Relaxed surfaces of CdSb2S2Se2 (Pnma)

Miller indices refer to the conventional cell with roughly a = 12.1 Å, b = 4.0 Å, c = 15.0 Å. A slab's termination, or an adsorbate's site, needn't be the most stable one. Unless it was free, the lattice is the bulk crystal's, which may come from another functional.

A (001) slab (4 Cd, 8 S, 8 Sb and 8 Se atoms), relaxed in r2SCAN+D4:
28
Lattice="3.9768 0 0 0 12.2362 0 0 0 28.7157" pbc="T T F"
S 0.994 3.525 7.167
Se 2.983 6.769 7.405
Cd 2.983 2.401 8.355
Sb 0.994 5.535 8.595
S 0.994 0.565 9.302
Sb 2.983 10.603 9.791
Se 0.994 8.855 10.49
Se 2.983 3.318 10.894
Sb 0.994 1.592 11.571
S 2.983 11.61 12.013
Sb 2.983 6.853 12.366
Cd 0.994 9.983 13.08
Se 0.994 5.37 13.269
S 2.983 8.542 14.098
S 2.983 2.424 14.617
Se 0.994 11.488 15.447
Cd 0.994 3.865 15.635
Sb 2.983 0.735 16.349
S 2.983 5.492 16.702
Sb 0.994 7.71 17.144
Se 2.983 9.436 17.821
Se 0.994 2.737 18.225
Sb 2.983 4.485 18.925
S 0.994 6.683 19.413
Sb 0.994 11.653 20.12
Cd 2.983 8.519 20.361
Se 2.983 0.651 21.311
S 0.994 9.643 21.548

A (001) slab (4 Cd, 8 S, 8 Sb and 8 Se atoms), relaxed in r2SCAN+D4:
28
Lattice="3.9768 0 0 0 12.2362 0 0 0 30.8496" pbc="T T F"
Sb 0.994 7.764 7.326
Se 2.983 9.512 7.7
S 0.994 6.706 9.436
Sb 0.994 11.355 9.748
Se 2.983 0.732 10.451
Cd 2.983 8.081 10.621
S 0.994 9.73 11.504
S 0.994 3.624 11.922
Cd 2.983 2.174 12.884
Se 2.983 6.808 13.038
Sb 0.994 5.194 13.749
S 0.994 0.514 14.042
Sb 2.983 10.649 14.573
Se 0.994 8.953 15.38
Se 2.983 3.283 15.47
Sb 0.994 1.587 16.276
S 2.983 11.722 16.807
Sb 2.983 7.043 17.101
Se 0.994 5.428 17.812
Cd 0.994 10.062 17.966
S 2.983 8.612 18.927
S 2.983 2.506 19.346
Cd 0.994 4.156 20.229
Se 0.994 11.504 20.398
Sb 2.983 0.881 21.102
S 2.983 5.53 21.414
Se 0.994 2.725 23.149
Sb 2.983 4.472 23.524

A (101) slab (8 Cd, 16 S, 16 Sb and 16 Se atoms), relaxed in r2SCAN+D4:
56
Lattice="3.9768 0 0 0 19.1332 0 0 0 37.5194" pbc="T T F"
Se 0.994 7.427 6.958
Sb 2.983 7.389 8.668
S 2.983 9.785 9.172
Se 0.994 12.656 10.341
Cd 0.994 9.794 10.808
Sb 2.983 14.276 10.957
Se 0.994 17.057 11.348
Se 0.994 7.191 11.76
Sb 2.983 18.689 12.208
S 2.983 10.143 12.905
S 2.983 14.04 13.378
Sb 2.983 7.743 13.524
S 0.994 1.392 13.592
Cd 0.994 15.698 13.853
Cd 2.983 3.156 14.324
S 2.983 17.671 14.423
S 0.994 4.856 14.591
Sb 0.994 11.158 14.79
S 0.994 8.805 15.515
Sb 0.994 0.23 15.815
Se 0.994 14.975 16.527
Se 2.983 11.737 16.633
Se 2.983 1.886 16.74
Sb 0.994 4.603 17.022
Cd 2.983 9.077 17.389
Se 2.983 6.234 17.592
Sb 2.983 15.326 18.247
S 2.983 17.752 18.331
S 0.994 9.207 19.189
Sb 0.994 11.632 19.273
Se 0.994 1.591 19.928
Cd 0.994 17.881 20.13
Sb 2.983 3.222 20.497
Se 0.994 5.939 20.78
Se 0.994 15.222 20.887
Se 2.983 11.983 20.992
Sb 2.983 7.595 21.705
S 2.983 18.153 22.005
Sb 2.983 15.801 22.73
S 2.983 2.969 22.929
S 0.994 9.288 23.096
Cd 0.994 4.669 23.196
Cd 2.983 11.261 23.666
S 2.983 6.433 23.927
Sb 0.994 0.082 23.995
S 0.994 12.919 24.141
S 0.994 16.816 24.615
Sb 0.994 8.27 25.311
Se 2.983 0.635 25.759
Se 2.983 9.901 26.171
Sb 0.994 12.683 26.562
Cd 2.983 17.165 26.711
Se 2.983 14.302 27.178
S 0.994 17.174 28.347
Sb 0.994 0.437 28.851
Se 2.983 0.399 30.562

A (103) slab (12 Cd, 24 S, 24 Sb and 24 Se atoms), relaxed in r2SCAN+D4 with the first 47 atoms held:
84
Lattice="3.9768 0 0 0 39.5458 0 0 0 30.2538" pbc="T T F"
Se 0.994 14.373 11.741
Sb 2.983 22.651 11.702
Sb 0.994 10.214 11.848
Se 0.994 20.908 11.88
S 2.983 17.691 12.032
S 0.994 38.684 12.119
Sb 2.983 6.615 12.303
Se 2.983 35.467 12.271
Se 2.983 2.456 12.41
Sb 0.994 33.724 12.45
Sb 2.983 15.51 13.074
S 2.983 27.203 13.143
Se 2.983 11.489 13.25
Se 2.983 31.222 13.349
S 0.994 8.389 13.527
Cd 0.994 18.677 13.52
Sb 0.994 29.332 13.483
Cd 0.994 25.25 13.566
S 2.983 23.509 13.961
S 0.994 4.678 14.741
Cd 2.983 2.938 15.136
Cd 2.983 9.51 15.182
S 2.983 19.798 15.175
Sb 2.983 38.401 15.22
Se 0.994 36.511 15.353
Se 0.994 16.698 15.453
S 0.994 0.984 15.559
Sb 0.994 12.677 15.628
Se 0.994 25.731 16.292
Sb 2.983 34.01 16.253
Sb 0.994 21.572 16.4
Se 0.994 32.266 16.432
S 2.983 29.049 16.583
S 0.994 10.496 16.67
Se 2.983 7.28 16.822
Sb 2.983 17.973 16.854
Sb 0.994 5.536 17.001
Se 2.983 13.815 16.961
Sb 2.983 26.869 17.626
S 2.983 38.562 17.694
Se 2.983 22.848 17.801
Se 2.983 3.035 17.901
Sb 0.994 1.145 18.034
S 0.994 19.748 18.079
Cd 0.994 30.035 18.071
Cd 0.994 36.608 18.117
S 2.983 34.867 18.513
Se 0.994 3.454 6.441
S 2.983 6.548 7.455
Sb 0.994 38.694 7.463
Sb 2.983 4.156 8.014
Se 2.983 0.499 8.608
S 0.994 36.821 8.931
Cd 0.994 7.085 9.007
S 0.994 32.848 10.163
Cd 2.983 37.636 10.535
S 2.983 8.41 10.58
Se 0.994 25.194 10.725
Sb 2.983 27.041 10.689
Cd 2.983 31.231 10.672
Se 0.994 5.263 10.982
S 0.994 29.258 10.975
Sb 0.994 1.324 11.119
S 0.994 15.908 19.384
Se 0.994 8.127 19.703
Sb 2.983 10 19.73
Cd 2.983 14.195 19.739
S 2.983 30.94 19.687
Cd 2.983 20.918 19.767
S 0.994 12.203 20.114
Se 0.994 27.714 20.091
Sb 0.994 24.042 20.551
Sb 2.983 5.253 20.937
S 0.994 21.718 21.25
Sb 2.983 29.115 21.195
Se 2.983 18.554 21.431
Se 0.994 3.616 21.499
Sb 0.994 16.823 21.631
Se 2.983 24.852 22.083
S 2.983 10.047 22.215
Cd 0.994 8.035 22.392
Sb 0.994 12.302 22.549
Se 2.983 14.16 22.58
S 2.983 6.499 23.048

A (102) slab (8 Cd, 16 S, 16 Sb and 16 Se atoms), relaxed in r2SCAN+D4 with the first 26 atoms held:
56
Lattice="3.9768 0 0 0 28.5526 0 0 0 26.8621" pbc="T T F"
S 2.983 16.923 11.176
Sb 0.994 2.187 11.314
Cd 0.994 14.927 11.282
S 2.983 13.146 11.395
Sb 0.994 23.471 11.531
Se 2.983 25.22 11.632
Se 0.994 6.184 11.782
Sb 0.994 18.971 11.851
S 2.983 9.289 12.002
Se 2.983 20.858 12.021
S 0.994 28.42 11.995
Se 2.983 3.097 12.811
Sb 2.983 7.22 13.369
Sb 0.994 10.845 13.494
Se 0.994 14.968 14.051
Se 0.994 25.76 14.842
S 0.994 8.776 14.86
S 2.983 18.197 14.867
Sb 2.983 27.647 15.011
Se 2.983 11.881 15.08
Se 0.994 21.397 15.23
Sb 2.983 23.147 15.331
S 0.994 4.919 15.467
Sb 2.983 15.878 15.548
Cd 2.983 3.138 15.58
S 0.994 1.142 15.686
Se 0.994 4.867 7.246
Sb 0.994 0.586 7.406
Se 0.994 15.323 8.469
S 2.983 7.834 8.557
S 0.994 27.059 8.558
Se 2.983 1.75 8.745
Sb 2.983 17.148 8.727
Sb 2.983 5.43 8.886
Se 0.994 10.929 8.858
Sb 2.983 12.65 9.011
S 0.994 22.97 9.135
S 0.994 19.3 9.363
Cd 2.983 21.292 9.378
Cd 0.994 8.373 10.164
Cd 2.983 27.639 10.276
Cd 0.994 18.978 16.586
Cd 2.983 9.692 16.698
Cd 0.994 25.326 17.484
S 2.983 27.317 17.499
S 2.983 23.647 17.727
Sb 0.994 5.415 17.851
Se 2.983 7.136 18.004
Sb 0.994 12.635 17.976
Sb 0.994 0.917 18.136
Se 0.994 16.315 18.117
S 0.994 10.231 18.306
S 2.983 19.558 18.304
Se 2.983 2.742 18.394
Sb 2.983 17.479 19.456
Se 2.983 13.198 19.616
